Relaxed surfaces of ErGaPt6 (P4/mmm)

Miller indices refer to the conventional cell with roughly a = 4.0 Å, c = 7.9 Å. A slab's termination, or an adsorbate's site, needn't be the most stable one. Unless it was free, the lattice is the bulk crystal's, which may come from another functional.

A (112) slab (5 Er, 5 Ga and 30 Pt atoms), relaxed in r2SCAN:
40
Lattice="5.675 0 0 0 9.7256 0 0 0 24.6134" pbc="T T F"
Er 0 6.47 7.522
Pt 1.451 3.929 7.598
Pt 4.224 3.929 7.598
Pt 0 1.614 7.723
Ga 2.838 1.613 7.742
Pt 2.838 6.403 7.699
Pt 1.413 9.029 7.926
Pt 4.262 9.029 7.926
Pt 0 4.726 9.899
Er 2.838 4.687 9.911
Pt 1.409 2.155 9.996
Pt 4.266 2.155 9.996
Pt 1.392 7.2 10.004
Pt 4.283 7.2 10.004
Ga 0 9.567 10.074
Pt 2.838 9.508 10.224
Er 0 3.103 12.307
Pt 2.838 3.103 12.307
Pt 1.404 5.584 12.253
Pt 4.271 5.584 12.253
Pt 0 7.965 12.307
Ga 2.838 7.965 12.307
Pt 1.404 0.622 12.36
Pt 4.271 0.622 12.36
Pt 2.838 6.423 14.39
Ga 0 6.363 14.539
Pt 1.409 4.05 14.617
Pt 4.266 4.05 14.617
Pt 1.392 8.731 14.61
Pt 4.283 8.731 14.61
Pt 0 1.479 14.715
Er 2.838 1.519 14.703
Pt 1.413 6.901 16.687
Pt 4.262 6.901 16.687
Pt 0 4.591 16.89
Ga 2.838 4.592 16.872
Pt 2.838 9.528 16.915
Pt 1.451 2.276 17.015
Pt 4.224 2.276 17.015
Er 0 9.46 17.091

A (113) slab (12 Er, 12 Ga and 72 Pt atoms), relaxed in r2SCAN:
96
Lattice="5.675 0 0 0 23.2245 0 0 0 26.8597" pbc="T T F"
Pt 2.838 2.76 7.848
Ga 0 2.881 7.869
Pt 1.394 5.117 8.087
Pt 4.281 5.117 8.087
Pt 1.439 16.833 8.154
Pt 4.236 16.833 8.154
Er 2.838 7.58 8.456
Er 0 19.216 8.488
Pt 0 7.481 8.648
Pt 2.838 19.171 8.687
Ga 2.838 0.495 8.931
Pt 0 0.703 9.314
Pt 1.422 9.956 9.32
Pt 4.253 9.956 9.32
Pt 1.395 21.611 9.319
Pt 4.28 21.611 9.319
Ga 0 12.226 9.636
Pt 2.838 12.226 9.614
Pt 1.382 14.502 9.872
Pt 4.293 14.502 9.872
Pt 1.435 2.899 10.095
Pt 4.24 2.899 10.095
Er 0 5.371 10.501
Pt 2.838 5.405 10.502
Pt 0 17.004 10.479
Er 2.838 16.961 10.504
Pt 1.444 7.809 11.062
Pt 4.231 7.809 11.062
Pt 1.393 19.437 11.105
Pt 4.282 19.437 11.105
Ga 2.838 10.128 11.538
Ga 0 21.796 11.533
Pt 2.838 21.673 11.64
Pt 0 10.058 11.675
Pt 1.423 0.791 11.871
Pt 4.252 0.791 11.871
Pt 1.426 12.423 11.954
Pt 4.249 12.423 11.954
Er 0 14.859 12.355
Pt 2.838 14.854 12.45
Pt 0 3.315 12.471
Er 2.838 3.279 12.536
Pt 1.399 17.298 12.934
Pt 4.276 17.298 12.934
Pt 1.447 5.75 12.973
Pt 4.228 5.75 12.973
Ga 0 8.053 13.412
Pt 2.838 8.111 13.407
Ga 2.838 19.675 13.448
Pt 0 19.617 13.453
Pt 1.439 10.43 13.926
Pt 4.236 10.43 13.926
Pt 1.39 21.978 13.887
Pt 4.285 21.978 13.887
Er 0 1.224 14.323
Pt 2.838 1.188 14.389
Pt 0 12.874 14.41
Er 2.838 12.869 14.505
Pt 1.411 15.305 14.906
Pt 4.264 15.305 14.906
Pt 1.414 3.713 14.988
Pt 4.261 3.713 14.988
Pt 0 6.056 15.22
Pt 2.838 17.671 15.185
Ga 2.838 5.933 15.327
Ga 0 17.601 15.322
Pt 1.444 8.292 15.754
Pt 4.231 8.292 15.754
Pt 1.393 19.919 15.798
Pt 4.282 19.919 15.798
Pt 2.838 10.724 16.381
Er 0 10.767 16.356
Pt 0 22.323 16.358
Er 2.838 22.358 16.359
Pt 1.403 1.605 16.765
Pt 4.272 1.605 16.765
Pt 1.455 13.226 16.987
Pt 4.22 13.226 16.987
Pt 0 15.503 17.246
Ga 2.838 15.502 17.223
Pt 2.838 3.801 17.546
Pt 1.442 6.117 17.54
Pt 4.233 6.117 17.54
Pt 1.415 17.772 17.54
Pt 4.26 17.772 17.54
Ga 0 4.009 17.928
Pt 0 8.558 18.172
Pt 2.838 20.247 18.211
Er 2.838 8.512 18.372
Er 0 20.148 18.404
Pt 1.398 10.896 18.706
Pt 4.277 10.896 18.706
Pt 1.443 22.611 18.773
Pt 4.232 22.611 18.773
Ga 2.838 1.623 18.99
Pt 0 1.744 19.011

A (111) slab (8 Er, 8 Ga and 48 Pt atoms), relaxed in r2SCAN:
64
Lattice="5.675 0 0 0 16.7848 0 0 0 25.9617" pbc="T T F"
Er 0 16.608 7.616
Pt 2.838 16.562 7.846
Pt 1.426 5.673 8.374
Pt 4.249 5.673 8.374
Pt 1.454 14.29 8.4
Pt 4.221 14.29 8.4
Ga 0 3.586 8.982
Ga 2.838 12.125 9.038
Pt 0 12.146 9.084
Pt 2.838 3.489 9.162
Pt 1.368 1.359 9.552
Pt 4.307 1.359 9.552
Pt 1.435 10.003 9.731
Pt 4.241 10.003 9.731
Er 0 7.488 10.005
Pt 2.838 7.516 10.057
Pt 0 15.794 10.337
Er 2.838 15.769 10.443
Pt 1.409 5.04 10.939
Pt 4.266 5.04 10.939
Pt 1.413 13.351 11.119
Pt 4.262 13.351 11.119
Pt 0 2.733 11.542
Ga 2.838 2.651 11.631
Ga 0 11.131 11.637
Pt 2.838 11.115 11.892
Pt 1.417 8.812 12.194
Pt 4.258 8.812 12.194
Pt 1.395 0.533 12.443
Pt 4.28 0.533 12.443
Pt 0 6.488 12.833
Er 2.838 6.477 12.868
Er 0 14.863 13.093
Pt 2.838 14.851 13.129
Pt 1.442 4.022 13.519
Pt 4.233 4.022 13.519
Pt 1.42 12.528 13.767
Pt 4.255 12.528 13.767
Pt 0 10.224 14.07
Ga 0 1.904 14.331
Ga 2.838 10.208 14.325
Pt 2.838 1.822 14.419
Pt 1.424 7.989 14.842
Pt 4.251 7.989 14.842
Pt 1.429 16.3 15.023
Pt 4.246 16.3 15.023
Er 0 5.571 15.519
Pt 2.838 5.546 15.625
Pt 0 13.824 15.905
Er 2.838 13.851 15.956
Pt 1.403 11.337 16.231
Pt 4.272 11.337 16.231
Pt 1.469 3.195 16.41
Pt 4.206 3.195 16.41
Pt 0 1.066 16.799
Ga 0 9.215 16.924
Pt 2.838 9.193 16.877
Ga 2.838 0.969 16.98
Pt 1.384 7.049 17.562
Pt 4.291 7.049 17.562
Pt 1.412 15.666 17.588
Pt 4.263 15.666 17.588
Pt 0 4.777 18.116
Er 2.838 4.731 18.346

A (001) slab (2 Er, 2 Ga and 12 Pt atoms), relaxed in r2SCAN with the first 8 atoms held:
16
Lattice="4.0129 0 0 0 4.0129 0 0 0 29.2011" pbc="T T F"
Er 0 0 11.589
Pt 2.006 2.006 11.589
Pt 2.006 0 13.663
Pt 0 2.006 13.663
Ga 0 0 15.538
Pt 2.006 2.006 15.538
Pt 2.006 0 17.413
Pt 0 2.006 17.413
Ga 0 0 7.747
Pt 2.006 2.006 7.652
Pt 2.006 0 9.526
Pt 0 2.006 9.526
Er 0 0 19.523
Pt 2.006 2.006 19.47
Pt 2.006 0 21.479
Pt 0 2.006 21.479
